Relaxed structures: amorphous SiO2/HfO2 with an oxide layer of 50% Nb and 50% Te

Each slab has the added oxide between SiO2 below and HfO2 above. Learned potentials melted, quenched and relaxed it. DFT then relaxed only its middle, for up to 12 steps.

A slab (Hf24Nb4O114Si24Te4), relaxed in r2SCAN:
170
Lattice="10.5 0 0 0 10.5 0 0 0 30" pbc="T T F"
O 7.592 0.254 5.289
O 5.003 0.852 5.279
O 8.409 8.034 5.294
O 10.147 10.115 5.515
O 2.281 0.068 5.566
O 4.732 4.597 5.729
O 7.334 5.437 5.666
O 6.743 2.852 5.835
Si 8.635 9.6 5.817
Si 6.46 1.243 5.949
O 3.147 2.494 6.032
O 2.041 4.934 6.003
Si 3.574 0.929 6.078
O 9.927 5.965 6.099
Si 8.407 6.592 6.125
Si 6.264 4.363 6.284
Si 3.355 4.049 6.418
Si 0.918 10.482 6.464
Si 0.693 5.272 6.87
O 0.814 1.424 7.186
O 8.428 9.501 7.426
O 6.341 0.931 7.542
O 0.218 3.897 7.535
O 3.861 0.274 7.553
O 7.872 6.981 7.617
O 5.873 8.886 7.733
O 0.94 9.397 7.668
O 6.105 4.55 7.916
O 3.555 4.084 8.043
O 1.153 6.205 8.098
Si 7.405 8.448 8.121
Si 5.293 10.36 8.194
Si 0.314 2.493 8.276
O 9.287 2.164 8.669
Si 4.897 4.13 8.957
Si 0.556 9.46 9.242
O 1.208 2.558 9.649
O 5.244 2.724 9.695
Si 0.994 6.485 9.655
O 7.626 8.586 9.691
O 9.787 10.369 9.713
O 0.335 7.959 9.784
O 5.141 10.293 9.803
Si 8.999 1.28 10.007
O 1.885 10.027 9.987
O 4.712 5.252 10.093
O 10.421 5.449 10.298
O 7.431 1.302 10.391
O 2.355 6.3 10.503
O 4.389 7.829 10.492
Si 6.351 2.453 10.879
O 7.176 3.857 10.98
Si 3.917 6.345 10.981
Si 4.895 9.256 11.025
Si 0.816 2.433 11.238
O 7.388 6.52 11.203
Si 7.589 8.124 11.225
O 9.768 1.963 11.281
Si 2.075 10.2 11.575
O 6.287 8.941 11.841
O 1.732 1.264 11.925
Si 7.555 5.09 11.931
Si 0.014 5.183 11.898
O 3.664 9.927 11.924
O 8.997 8.443 11.951
O 0.97 3.844 12.062
O 5.655 2.084 12.282
O 1.093 9.177 12.357
O 9.058 4.832 12.475
O 4.191 6.095 12.55
O 0.448 6.602 12.577
Si 10.392 8.138 12.755
O 6.634 5.165 13.238
Te 4.041 2.041 13.574
Nb 5.129 5.447 14.318
O 9.988 8.337 14.293
O 4.553 3.687 14.401
O 4.927 0.771 14.586
O 9.229 0.512 14.764
Te 3.997 8.664 14.788
O 7.056 9.411 14.84
O 2.643 2.144 15.17
O 3.943 6.794 15.153
O 2.261 9.121 15.316
Te 8.968 2.319 15.368
Nb 8.769 9.186 15.49
O 7.098 1.996 15.603
O 6.242 5.567 15.785
Nb 6.223 0.318 16.143
O 4.889 9.133 16.356
O 8.487 7.529 16.471
O 8.741 4.131 16.727
O 10.332 9.749 16.819
O 9.731 1.811 17.029
Nb 2.542 2.426 16.997
O 7.814 10.348 17.037
Hf 7.717 5.875 17.173
Te 1.569 9.137 17.327
O 1.111 3.47 17.384
O 3.994 3.533 17.372
O 2.47 0.333 17.475
O 5.155 0.918 17.529
Hf 9.403 0.246 18.52
Hf 9.728 3.462 18.506
O 6.341 6.411 18.596
O 8.703 5.247 18.944
O 8.184 2.098 18.972
O 2.901 2.109 19.101
O 3.184 8.806 19.072
O 0.725 9.698 19.138
Hf 4.138 0.252 19.164
O 8.498 9.162 19.172
O 3.525 5.595 19.311
Hf 4.323 3.661 19.393
Hf 4.731 7.349 19.529
O 0.064 1.657 19.601
O 5.559 9.353 19.649
O 0.752 4.066 20.045
O 5.243 1.72 20.086
O 6.074 4.107 20.158
O 0.8 7.153 20.324
Hf 7.441 5.644 20.532
Hf 1.623 2.209 20.644
Hf 7.143 2.238 20.644
Hf 1.919 5.609 20.633
Hf 1.8 8.827 20.628
Hf 7.31 8.953 20.664
O 2.783 0.306 20.975
O 5.962 7.163 20.985
O 3.11 3.745 21.122
O 8.01 0.372 21.153
O 8.358 3.833 21.193
O 8.454 7.308 21.185
O 3.231 7.361 21.16
O 1.894 2.071 22.771
O 7.143 2.075 22.782
O 1.891 5.575 22.776
O 7.138 5.577 22.788
O 1.89 9.067 22.771
O 7.137 9.07 22.784
O 4.423 2.071 22.973
O 9.67 2.073 22.977
O 4.421 5.571 22.969
O 9.667 5.572 22.976
O 4.419 9.068 22.978
O 9.666 9.068 22.98
Hf 3.309 0.319 23.255
Hf 8.558 0.32 23.266
Hf 3.307 3.82 23.254
Hf 8.555 3.821 23.269
Hf 3.304 7.319 23.257
Hf 8.551 7.321 23.271
Hf 0.647 2.069 24.36
Hf 5.892 2.069 24.366
Hf 0.642 5.569 24.362
Hf 5.887 5.57 24.369
Hf 0.646 9.067 24.361
Hf 5.891 9.068 24.369
O 1.94 0.317 24.725
O 7.188 0.322 24.737
O 1.941 3.816 24.729
O 7.187 3.817 24.744
O 1.941 7.322 24.735
O 7.187 7.324 24.749
O 4.745 0.321 24.789
O 10 0.321 24.789
O 4.744 3.823 24.786
O 10 3.823 24.791
O 4.744 7.317 24.789
O 9.998 7.317 24.793

A slab (Hf24Nb4O114Si24Te4), relaxed in r2SCAN:
170
Lattice="10.5 0 0 0 10.5 0 0 0 30" pbc="T T F"
O 1.678 7.81 5.209
O 2.26 10.498 5.442
O 1.025 2.388 5.652
O 1.518 5.007 5.707
O 9.948 6.637 5.674
O 4.038 8.484 5.861
O 7.526 5.428 5.98
Si 1.042 6.544 5.991
Si 2.509 8.99 5.967
Si 2.102 1.363 6.317
O 3.497 2.172 6.307
O 5.216 6.1 6.342
O 5.747 3.474 6.382
Si 0.705 3.779 6.427
O 9.637 4.157 6.4
O 5.687 0.768 6.467
Si 9.001 5.64 6.529
Si 6.244 4.941 6.828
Si 4.978 2.168 6.922
Si 4.938 7.596 6.87
O 6.199 8.6 7.142
O 2.074 9.091 7.52
O 1.365 6.654 7.59
Si 6.011 10.142 7.608
O 1.629 1.094 7.866
O 0.963 3.523 8.029
O 8.922 6.267 8.021
O 4.189 7.248 8.238
O 7.383 0.137 8.276
O 9.574 1.588 8.325
O 6.573 4.87 8.435
Si 1.471 7.997 8.515
O 4.911 2.234 8.565
O 4.709 10.22 8.634
Si 0.591 2.062 8.669
O 10.448 8.305 8.942
Si 8.236 1.189 9.144
Si 9.2 7.293 9.261
O 7.368 2.505 9.418
Si 4.397 1.007 9.553
O 7.771 8.039 9.656
Si 6.822 3.975 9.778
Si 3.85 7.172 9.797
O 2.393 7.908 9.847
O 2.889 0.635 9.953
O 0.918 2.204 10.258
O 3.625 5.728 10.431
O 8.772 0.478 10.507
O 5.156 7.832 10.492
O 5.5 3.979 10.694
O 7.991 4.589 10.697
O 9.588 6.55 10.657
Si 6.689 8.082 10.859
O 5.104 1.248 10.98
Si 1.838 1.112 11.065
O 0.78 10.471 11.469
Si 8.581 5.748 11.639
O 6.626 9.431 11.726
Si 9.691 0.122 11.791
Te 4.181 4.553 11.93
O 7.181 6.804 11.889
O 2.789 1.61 12.288
Si 4.437 1.509 12.463
O 9.275 9.238 12.493
O 9.526 1.276 12.912
O 5.074 5.857 12.896
O 4.941 2.916 13.051
O 9.051 5.319 13.065
Si 6.063 9.634 13.263
O 4.882 0.226 13.35
Si 6.396 6.747 13.566
O 5.552 8.159 13.72
Si 8.676 9.108 14.012
Te 8.917 2.635 14.08
O 8.021 7.617 14.061
O 7.364 10.102 14.111
O 0.182 3.154 14.341
O 6.787 5.69 14.707
O 0.373 5.719 15.058
O 9.805 9.268 15.121
Hf 8.83 6.018 15.172
O 2.999 4.035 15.515
O 8.629 1.712 15.691
Nb 1.104 4.219 15.832
Te 4.861 4.038 16.091
O 8.596 4.292 16.226
O 8.91 7.161 16.761
O 0.313 2.717 16.912
O 4.053 10.364 16.979
Hf 9.9 8.822 17.086
Te 2.655 8.975 17.2
O 1.193 10.228 17.188
O 4.86 2.631 17.334
O 4.773 5.453 17.257
Nb 9.02 2.832 17.362
O 1.106 5.024 17.459
O 8.299 10.002 17.532
O 1.063 7.756 17.8
O 7.473 1.942 18.288
Hf 4.658 1 18.459
O 9.212 4.133 18.901
O 9.888 1.571 18.994
O 2.805 1.673 19.009
O 3.214 7.073 18.989
Hf 1.44 6 19.135
O 6.617 7.093 19.086
O 2.853 9.598 19.052
Nb 8.178 0.323 19.171
O 3.044 4.571 19.238
O 6.566 4.581 19.227
O 9.994 9.537 19.192
O 6.272 10.227 19.236
Hf 1.166 0.501 19.392
Hf 4.777 5.746 19.375
O 9.846 6.621 19.362
Nb 8.086 5.907 19.617
O 4.88 2.099 20.296
Hf 2.947 3.117 20.553
Hf 9.908 3.126 20.605
Hf 6.34 8.592 20.623
Hf 6.507 3.167 20.679
Hf 10.019 8.238 20.725
Hf 3.093 8.372 20.685
O 1.134 2.022 20.799
O 8.139 2.006 20.819
O 1.323 7.299 20.809
O 1.027 4.559 20.86
O 4.805 7.216 20.872
O 8.13 7.251 21.024
O 8.173 9.772 20.951
O 4.733 4.518 21.112
O 8.231 4.639 21.141
O 4.64 9.724 21.14
O 1.209 9.829 21.08
O 2.931 3.421 22.748
O 6.433 3.421 22.749
O 2.933 8.671 22.736
O 6.43 8.674 22.737
O 9.933 8.677 22.735
O 9.933 3.423 22.751
O 2.932 0.698 22.931
O 6.432 0.698 22.935
O 9.932 0.702 22.933
O 2.933 5.945 22.942
O 6.433 5.946 22.941
O 9.933 5.948 22.931
Hf 1.182 4.831 23.232
Hf 4.682 4.831 23.233
Hf 8.183 4.83 23.233
Hf 1.181 10.083 23.218
Hf 4.681 10.082 23.217
Hf 8.182 10.085 23.218
Hf 2.932 2.164 24.327
Hf 6.432 2.163 24.329
Hf 9.933 2.164 24.331
Hf 2.933 7.42 24.324
Hf 6.434 7.42 24.323
Hf 9.933 7.418 24.318
O 1.182 1.014 24.749
O 4.681 1.015 24.747
O 1.183 3.457 24.703
O 4.681 3.457 24.702
O 8.181 3.457 24.705
O 1.181 8.71 24.689
O 4.68 8.711 24.69
O 8.179 8.71 24.686
O 8.182 1.015 24.751
O 1.178 6.27 24.753
O 4.683 6.27 24.756
O 8.186 6.271 24.753

A slab (Hf24Nb4O114Si24Te4), relaxed in r2SCAN:
170
Lattice="10.5 0 0 0 10.5 0 0 0 30" pbc="T T F"
O 0.426 2.668 5.232
O 5.72 2.302 5.297
O 3.056 2.138 5.354
O 8.345 2.953 5.384
O 6.562 4.777 5.863
Si 6.883 3.196 5.992
Si 4.426 1.811 6.145
Si 9.728 3.36 6.092
Si 1.737 2.535 6.188
O 10.031 4.957 6.218
O 4.343 6.039 6.187
O 3.531 8.483 6.265
O 1.696 6.511 6.366
O 4.562 0.267 6.521
Si 3.181 6.99 6.767
Si 5.746 5.693 6.911
O 1.871 3.975 6.956
Si 0.891 5.282 7.058
O 1.403 1.349 7.264
O 6.633 6.939 7.399
Si 4.098 9.515 7.388
O 4.299 2.592 7.568
O 6.863 2.815 7.587
O 9.836 2.84 7.647
O 9.449 0.381 8.122
Si 0.095 1.511 8.219
O 5.412 4.876 8.273
O 5.341 8.984 8.277
Si 5.512 3.273 8.387
O 3.284 7.019 8.402
O 7.892 8.933 8.449
O 2.936 9.624 8.54
O 0.522 5.616 8.596
Si 6.588 8.017 8.604
Si 8.658 10.077 9.257
Si 2.822 8.231 9.421
O 0.73 1.653 9.719
O 5.408 2.806 9.905
O 1.376 7.716 9.947
Si 0.583 6.294 10.033
O 6.522 7.295 10.053
O 7.758 0.563 10.188
O 9.734 9.394 10.235
O 9.668 6.599 10.749
O 3.746 8.414 10.729
O 3.31 1.559 10.846
Si 1.694 1.379 11.014
O 1.21 5.147 10.963
Si 4.353 2.781 11.134
O 3.52 4.151 11.283
O 6.557 5.046 11.534
O 1.35 10.362 11.517
Si 6.568 6.676 11.552
Si 7.937 1.046 11.743
Si 10.333 9.814 11.665
O 7.861 2.663 11.865
Si 2.394 5.017 12.023
O 9.426 0.547 12.248
O 1.312 2.436 12.158
Si 3.825 7.788 12.218
O 2.908 6.492 12.324
Si 9.439 7.072 12.289
O 5.329 2.797 12.43
O 7.841 7.221 12.403
O 5.35 7.291 12.437
Si 6.718 3.679 12.457
O 6.818 0.289 12.626
O 10.205 8.488 12.582
O 3.295 8.811 13.346
O 10.024 6.06 13.406
O 1.847 4.562 13.5
Te 0.755 3.028 13.932
O 7.163 4.186 13.915
Te 6.468 10.494 14.542
Si 2.478 8.736 14.766
O 1.126 9.662 14.751
O 8.306 9.934 14.785
O 2.09 2.25 14.949
O 6.599 1.688 15.113
O 4.761 4.471 15.099
Nb 0.443 6.074 15.116
O 1.986 7.207 15.054
Te 6.395 5.386 15.327
Nb 9.997 10.249 15.585
O 0.526 4.279 15.78
O 5.282 6.994 15.926
O 3.512 9.238 15.886
O 10.296 1.514 15.97
O 9.816 6.903 16.119
Te 4.707 3.064 16.666
O 6.104 9.875 16.934
Hf 1.444 2.354 17.006
O 6.302 4.343 17.004
Nb 4.893 8.423 17.029
O 3.052 3.9 17.194
O 9.907 9.659 17.224
O 2.927 1.162 17.388
O 3.513 8.339 18.395
O 5.922 8.023 18.634
O 0.802 0.988 18.652
O 5.049 3.037 18.68
O 0.968 3.532 18.7
O 8.284 0.789 18.802
O 8.092 6.025 18.821
O 1.077 6.063 18.807
O 8.222 3.575 18.931
O 4.584 5.722 18.86
Hf 2.705 10.248 18.916
O 8.351 8.841 18.99
O 1.017 9.003 18.987
Hf 2.753 4.927 19.123
Hf 6.623 10.044 19.059
O 4.689 0.214 19.179
Hf 6.43 4.806 19.2
Hf 9.81 4.973 19.232
Nb 9.853 10.09 19.285
Hf 4.596 7.495 20.237
Hf 4.704 1.937 20.391
Hf 8.164 2.206 20.364
Hf 1.075 2.257 20.372
Hf 7.999 7.414 20.378
Hf 1.183 7.522 20.364
O 2.752 1.111 20.46
O 6.511 1.038 20.576
O 2.866 6.363 20.586
O 9.848 6.399 20.633
O 9.906 1.034 20.692
O 2.852 3.616 20.663
O 6.315 6.272 20.655
O 6.363 3.549 20.813
O 9.952 3.656 20.822
O 2.924 8.896 20.792
O 6.391 8.882 20.832
O 9.926 8.924 20.857
O 1.14 2.475 22.477
O 4.642 2.476 22.474
O 8.15 2.473 22.478
O 1.139 7.727 22.467
O 4.641 7.728 22.468
O 8.145 7.722 22.469
O 1.138 5.001 22.669
O 4.639 5 22.671
O 8.142 5 22.67
O 1.139 10.254 22.661
O 4.644 10.254 22.663
O 8.143 10.251 22.659
Hf 2.89 9.139 22.947
Hf 9.891 9.133 22.947
Hf 2.888 3.886 22.96
Hf 6.39 3.888 22.961
Hf 9.89 3.883 22.964
Hf 6.392 9.137 22.951
Hf 1.14 1.218 24.057
Hf 4.643 1.222 24.056
Hf 8.143 1.216 24.056
Hf 1.139 6.475 24.053
Hf 4.638 6.476 24.054
Hf 8.141 6.473 24.056
O 2.892 2.513 24.431
O 6.39 2.514 24.431
O 9.891 2.51 24.439
O 2.887 7.767 24.42
O 6.387 7.768 24.426
O 9.89 7.765 24.425
O 2.89 0.072 24.476
O 6.395 0.072 24.479
O 9.889 0.067 24.477
O 2.888 5.326 24.484
O 6.39 5.328 24.483
O 9.888 5.324 24.487

A slab (Hf24Nb4O114Si24Te4), relaxed in r2SCAN:
170
Lattice="10.5 0 0 0 10.5 0 0 0 30" pbc="T T F"
O 8.34 2.939 5.186
O 9.342 5.638 5.425
O 2.795 9.296 5.616
O 0.24 7.899 5.749
O 4.373 0.968 5.774
O 0.444 3.66 5.784
Si 9.357 4.074 5.872
O 2.63 5.498 5.89
O 7.881 7.636 6.146
O 5.598 9.187 6.196
O 5.832 3.13 6.314
Si 9.432 7.019 6.293
Si 4.148 9.952 6.321
O 2.979 3.093 6.391
Si 1.805 4.212 6.516
O 5.072 6.774 6.483
Si 1.552 8.604 6.489
Si 4.413 2.364 6.622
Si 7.42 2.819 6.594
Si 6.339 7.835 6.76
Si 3.541 6.37 6.938
O 8.438 3.956 7.27
O 2.469 7.542 7.353
O 0.802 9.751 7.352
O 7.462 1.465 7.527
O 9.897 6.681 7.833
O 3.784 10.035 7.914
O 1.189 4.68 7.972
O 4.423 2.023 8.21
O 3.766 5.393 8.213
O 6.7 7.83 8.338
Si 0.62 0.262 8.591
O 9.77 1.144 8.578
O 1.883 1.278 8.592
Si 3.447 0.871 8.775
Si 0.252 5.694 8.833
Si 8.202 1.289 8.982
O 5.94 4.218 9.269
Si 4.634 5.147 9.545
O 7.872 2.636 9.781
O 9.666 5.024 9.82
O 1.236 6.602 9.758
Si 6.497 7.516 9.892
O 0.558 9.87 9.912
O 5.252 6.523 10.087
O 7.898 0.217 10.194
O 3.667 0.394 10.301
Si 6.768 3.53 10.499
O 7.918 6.988 10.483
O 6.004 8.841 10.654
O 3.764 4.5 10.752
Si 8.719 5.66 10.975
O 2.916 8.273 10.976
Si 1.657 7.219 11.19
O 7.596 4.591 11.393
Si 3.248 9.813 11.438
O 5.652 2.902 11.503
Si 0.461 9.727 11.504
Si 8.137 0.352 11.827
O 0.46 8.162 11.791
Si 4.437 3.84 12.099
O 1.847 10.364 12.104
O 9.672 10.411 12.141
O 9.641 6.009 12.25
O 1.852 6.07 12.302
Si 5.831 9.009 12.254
O 8.029 1.825 12.491
O 4.452 9.825 12.515
O 0.697 3.561 12.663
O 7.147 9.87 12.673
O 3.395 2.901 12.885
O 5.732 7.574 12.946
O 5.123 4.97 13.038
Te 0.388 5.385 13.531
Te 1.709 2.284 13.653
Si 5.289 6.339 13.913
Nb 8.596 2.656 14.166
O 9.149 4.395 14.168
O 10.054 1.727 14.626
O 3.908 6.563 14.705
O 10.29 7.245 14.859
O 6.526 6.278 14.977
O 1.888 3.386 15.132
O 7.267 2.581 15.472
Te 9.487 8.761 15.464
O 2.325 0.86 16.211
O 2.622 8.451 16.357
O 4.397 2.653 16.537
O 8.165 8.012 16.581
Hf 3.589 6.609 16.659
Hf 6.167 3.563 16.852
O 5.162 5.312 16.936
Nb 6.8 6.618 16.891
Nb 2.55 3.047 17.021
O 5.198 7.91 17.016
O 0.096 9.139 16.977
O 2.488 4.888 17.157
O 7.685 5.003 17.217
Nb 2.084 9.925 17.232
O 0.951 2.463 17.912
O 6.357 2.784 18.655
O 3.408 7.224 18.728
O 3.52 10.184 18.706
O 3.437 2.678 18.845
O 6.352 6.856 18.843
O 0.813 6.761 18.88
O 1.004 10.212 18.921
O 6.117 10.211 18.937
O 9.089 3.195 19.04
O 8.883 6.805 19.028
O 8.978 10.294 19.035
Hf 5.108 8.433 19.128
Hf 10 5.051 19.172
Hf 5.031 1.381 19.29
Hf 10.241 1.468 19.318
Hf 10.117 8.473 19.26
O 1.097 4.404 20.069
Te 2.338 6.834 20.304
Hf 7.571 3.193 20.503
Hf 7.58 10.204 20.541
Hf 2.587 3.275 20.592
O 6.597 4.867 20.647
Hf 7.498 6.625 20.556
O 1.214 8.492 20.647
Hf 2.372 10.264 20.557
O 1.238 1.497 20.661
O 6.46 8.45 20.735
O 6.437 1.469 20.779
O 9.1 5.039 20.941
O 3.746 8.487 20.874
O 3.818 1.303 20.971
O 8.997 1.454 20.995
O 3.713 4.809 21.034
O 9.024 8.526 20.964
O 7.867 3.188 22.65
O 7.867 6.688 22.65
O 2.615 3.188 22.66
O 2.616 6.687 22.661
O 2.615 10.19 22.661
O 7.866 10.189 22.651
O 10.394 6.685 22.848
O 5.141 3.184 22.855
O 10.394 3.185 22.85
O 5.141 6.683 22.853
O 5.141 10.184 22.855
O 10.393 10.184 22.852
Hf 4.028 1.434 23.147
Hf 9.28 1.434 23.135
Hf 4.028 4.933 23.146
Hf 9.28 4.934 23.135
Hf 4.029 8.434 23.145
Hf 9.281 8.434 23.134
Hf 1.363 3.183 24.243
Hf 6.617 3.183 24.237
Hf 1.363 6.683 24.242
Hf 6.617 6.683 24.236
Hf 1.363 10.183 24.243
Hf 6.617 10.183 24.237
O 2.657 1.437 24.619
O 7.91 1.436 24.607
O 2.657 4.934 24.618
O 7.91 4.936 24.605
O 2.658 8.436 24.617
O 7.909 8.435 24.605
O 0.216 1.434 24.663
O 5.47 1.433 24.668
O 0.216 4.935 24.664
O 5.47 4.934 24.668
O 0.216 8.433 24.665
O 5.47 8.433 24.668

A slab (Hf24Nb4O114Si24Te4), relaxed in r2SCAN:
170
Lattice="10.5 0 0 0 10.5 0 0 0 30" pbc="T T F"
O 6.88 1.986 5.289
O 9.453 3.037 5.279
O 0.9 5.006 5.383
O 8.8 5.603 5.503
O 7.811 8.13 5.524
O 8.746 0.333 5.662
O 3.539 5.602 5.68
O 6.226 5.941 5.782
O 4.389 0.881 5.942
Si 8.409 1.913 5.865
Si 9.922 4.499 5.899
O 1.839 7.519 5.893
O 4.967 3.49 5.988
Si 2.026 5.938 6.146
Si 7.684 6.596 6.126
Si 5.539 1.998 6.212
O 10.185 8.838 6.212
O 2.057 10.131 6.194
Si 4.941 5.082 6.299
Si 8.664 9.329 6.272
Si 1.22 8.806 6.636
Si 3.386 0.126 6.983
O 8.416 2.32 7.436
O 10.035 4.465 7.528
O 1.813 5.718 7.747
O 7.998 6.759 7.74
O 3.985 9.291 7.669
O 5.978 1.661 7.758
O 8.048 9.364 7.793
O 4.933 5.23 7.902
O 3.024 1.074 8.226
O 1.68 3.224 8.325
O 1.264 8.725 8.257
Si 0.859 4.606 8.442
O 5.887 7.891 8.451
Si 7.259 2.281 8.552
Si 7.469 8.053 8.592
Si 4.512 8.521 8.97
Si 2.801 2.383 9.105
O 6.761 3.712 9.13
Si 5.27 4.351 9.205
O 4.175 3.179 9.336
O 3.576 7.299 9.505
O 10.124 10.409 9.454
Si 0.725 9.228 9.679
O 7.856 1.404 9.752
O 0.495 4.898 9.986
O 7.772 8.189 10.171
O 4.817 9.445 10.276
Si 9.16 0.764 10.452
O 5.156 5.347 10.468
O 0.08 7.993 10.505
O 2.228 2.031 10.552
O 1.93 9.779 10.619
Si 3.938 6.367 10.796
O 10.085 1.906 11.122
O 2.679 5.503 11.27
Si 1.146 5.047 11.473
O 8.578 10.293 11.595
Si 1.094 2.111 11.683
Si 7.867 8.847 11.668
Si 4.824 8.939 11.83
O 4.437 7.363 11.962
Si 10.475 7.71 12.116
O 1.117 3.627 12.274
O 0.356 6.154 12.334
O 6.379 9.021 12.33
Si 2.047 9.903 12.251
O 8.903 7.915 12.522
O 3.634 9.737 12.613
O 1.487 0.883 12.688
O 1.041 8.739 12.825
O 7.794 2.124 14.562
Te 7.229 3.984 14.824
O 8.029 9.678 14.757
O 5.488 3.418 15.137
O 10.406 3.363 15.423
O 0.485 6.34 15.387
O 5.653 0.224 15.632
Te 7.237 8.216 15.618
O 2.741 0.178 15.671
Te 0.416 1.531 15.764
Nb 7.455 0.789 15.861
Te 1.303 4.807 16.005
O 8.791 7.28 15.963
O 9.353 0.891 16.563
O 7.492 4.257 16.615
O 5.244 5.659 16.609
O 4.333 8.554 16.705
Nb 4.053 0.173 16.796
O 2.551 6.038 17.204
O 7.238 9.219 17.194
O 6.942 1.81 17.34
O 1.328 2.014 17.303
O 4.233 1.999 17.258
Hf 5.4 3.65 17.302
Nb 10.242 7.109 17.318
O 0.82 8.533 17.351
Nb 4.29 6.922 17.503
O 0.26 5.131 17.59
O 3.906 4.34 18.692
O 8.829 7.439 18.652
O 3.126 10.388 18.686
O 5.7 7.291 18.916
O 5.816 10.47 19.137
O 0.633 0.013 19.223
O 6.23 3.45 19.154
O 0.732 6.978 19.249
O 3.223 7.191 19.202
O 8.345 10.474 19.231
Hf 1.839 1.648 19.28
Hf 7.239 8.766 19.329
Hf 7.107 1.611 19.412
O 1.119 3.541 19.425
Hf 2.084 5.33 19.358
Hf 1.828 8.821 19.427
O 3.517 1.915 20.39
O 8.785 2.068 20.453
O 8.815 5.189 20.452
Hf 4.508 0.083 20.64
Hf 4.777 3.774 20.59
Hf 9.763 0.022 20.683
Hf 10.012 3.667 20.723
Hf 9.717 6.935 20.657
Hf 4.648 7.076 20.734
O 3.378 5.316 20.918
O 8.602 8.659 20.895
O 3.337 8.954 20.866
O 0.731 1.69 21.115
O 5.968 1.755 21.125
O 0.646 8.823 21.094
O 5.942 8.771 21.091
O 0.755 5.383 21.157
O 5.882 5.413 21.151
O 4.792 0.074 22.785
O 10.041 0.071 22.781
O 4.79 3.571 22.785
O 10.04 3.567 22.777
O 4.79 7.072 22.784
O 10.038 7.07 22.777
O 2.071 0.07 22.976
O 7.321 0.076 22.979
O 2.071 3.573 22.972
O 7.319 3.574 22.979
O 2.07 7.071 22.977
O 7.32 7.075 22.984
Hf 0.956 1.821 23.258
Hf 6.205 1.824 23.268
Hf 0.957 5.32 23.259
Hf 6.208 5.324 23.269
Hf 0.958 8.821 23.26
Hf 6.208 8.825 23.267
Hf 3.543 0.071 24.368
Hf 8.795 0.073 24.367
Hf 3.541 3.571 24.368
Hf 8.795 3.571 24.366
Hf 3.544 7.07 24.369
Hf 8.797 7.071 24.368
O 4.841 1.821 24.744
O 10.093 1.822 24.737
O 4.842 5.323 24.743
O 10.093 5.319 24.734
O 4.841 8.821 24.74
O 10.094 8.816 24.736
O 2.398 1.824 24.784
O 7.65 1.825 24.793
O 2.398 5.321 24.789
O 7.652 5.322 24.795
O 2.399 8.822 24.79
O 7.652 8.828 24.794
